Relaxed crystal structures

Hf2CN (R-3m), relaxed in HSE06:
{"group": "R-3m", "cell": {"a": 3.24, "c": 15.893}, "sites": [["Hf", "6c", 0, 0, 0.2514], ["C", "3a", 0, 0, 0], ["N", "3b", 0, 0, 0.5]]}

HfTaC2 (R-3m), relaxed in HSE06:
{"group": "R-3m", "cell": {"a": 3.203, "c": 15.756}, "sites": [["Hf", "3a", 0, 0, 0], ["Ta", "3b", 0, 0, 0.5], ["C", "6c", 0, 0, 0.2466]]}

Ca4(CN2)N2 (P2/m), relaxed in HSE06:
{"group": "P2/m", "cell": {"a": 6.027, "b": 3.672, "c": 6.6, "beta": 99.97}, "sites": [["Ca", "2n", 0.8632, 0.5, 0.1842], ["Ca", "2m", 0.3765, 0, 0.1967], ["N", "1a", 0, 0, 0], ["N", "1e", 0.5, 0.5, 0], ["N", "2m", 0.7927, 0, 0.4669], ["C", "1c", 0, 0, 0.5]]}

Ca4(CN2)N2 (P-1), relaxed in HSE06:
{"group": "P-1", "cell": {"a": 6.023, "b": 3.673, "c": 6.601, "alpha": 92.65, "beta": 99.84, "gamma": 90.51}, "sites": [["Ca", "2i", 0.8643, 0.5127, 0.185], ["Ca", "2i", 0.3746, 0.0129, 0.1961], ["N", "1a", 0, 0, 0], ["N", "1e", 0.5, 0.5, 0], ["N", "2i", 0.798, 0.0701, 0.4732], ["C", "1b", 0, 0, 0.5]]}

Th2CN (R-3m), relaxed in HSE06:
{"group": "R-3m", "cell": {"a": 3.727, "c": 18.123}, "sites": [["Th", "6c", 0, 0, 0.2497], ["C", "3a", 0, 0, 0], ["N", "3b", 0, 0, 0.5]]}

Th4CN3 (Pm-3m), relaxed in HSEsol:
{"group": "Pm-3m", "cell": {"a": 5.175}, "sites": [["Th", "1a", 0, 0, 0], ["Th", "3c", 0, 0.5, 0.5], ["C", "1b", 0.5, 0.5, 0.5], ["N", "3d", 0.5, 0, 0]]}

LaTh3CN3 (Pm-3m), relaxed in HSEsol:
{"group": "Pm-3m", "cell": {"a": 5.203}, "sites": [["La", "1a", 0, 0, 0], ["Th", "3c", 0, 0.5, 0.5], ["C", "1b", 0.5, 0.5, 0.5], ["N", "3d", 0.5, 0, 0]]}

LaTh3CN3 (Pm-3m), relaxed in HSE06:
{"group": "Pm-3m", "cell": {"a": 5.231}, "sites": [["La", "1a", 0, 0, 0], ["Th", "3c", 0, 0.5, 0.5], ["C", "1b", 0.5, 0.5, 0.5], ["N", "3d", 0.5, 0, 0]]}

CaTh3CN3 (Pm-3m), relaxed in HSEsol:
{"group": "Pm-3m", "cell": {"a": 5.144}, "sites": [["Ca", "1a", 0, 0, 0], ["Th", "3c", 0, 0.5, 0.5], ["C", "1b", 0.5, 0.5, 0.5], ["N", "3d", 0.5, 0, 0]]}

SrTh3CN3 (Pm-3m), relaxed in HSEsol:
{"group": "Pm-3m", "cell": {"a": 5.198}, "sites": [["Sr", "1a", 0, 0, 0], ["Th", "3c", 0, 0.5, 0.5], ["C", "1b", 0.5, 0.5, 0.5], ["N", "3d", 0.5, 0, 0]]}

SrTh3CN3 (Pm-3m), relaxed in HSE06:
{"group": "Pm-3m", "cell": {"a": 5.227}, "sites": [["Sr", "1a", 0, 0, 0], ["Th", "3c", 0, 0.5, 0.5], ["C", "1b", 0.5, 0.5, 0.5], ["N", "3d", 0.5, 0, 0]]}

SrTh3CN3 (R3m), relaxed in HSE06:
{"group": "R3m", "cell": {"a": 3.716, "c": 36.434}, "sites": [["Sr", "3a", 0, 0, 0], ["Th", "3a", 0, 0, 0.7488], ["Th", "3a", 0, 0, 0.4995], ["Th", "3a", 0, 0, 0.2497], ["C", "3a", 0, 0, 0.1258], ["N", "3a", 0, 0, 0.3797], ["N", "3a", 0, 0, 0.8771], ["N", "3a", 0, 0, 0.6161]]}

SrTh3CN3 (I4/mmm), relaxed in HSE06:
{"group": "I4/mmm", "cell": {"a": 3.663, "c": 41.969}, "sites": [["Sr", "4e", 0, 0, 0.4616], ["Th", "4e", 0, 0, 0.1], ["Th", "4e", 0, 0, 0.2195], ["Th", "4e", 0, 0, 0.3411], ["C", "4e", 0, 0, 0.0154], ["N", "4e", 0, 0, 0.1581], ["N", "4e", 0, 0, 0.2801], ["N", "4e", 0, 0, 0.4019]]}
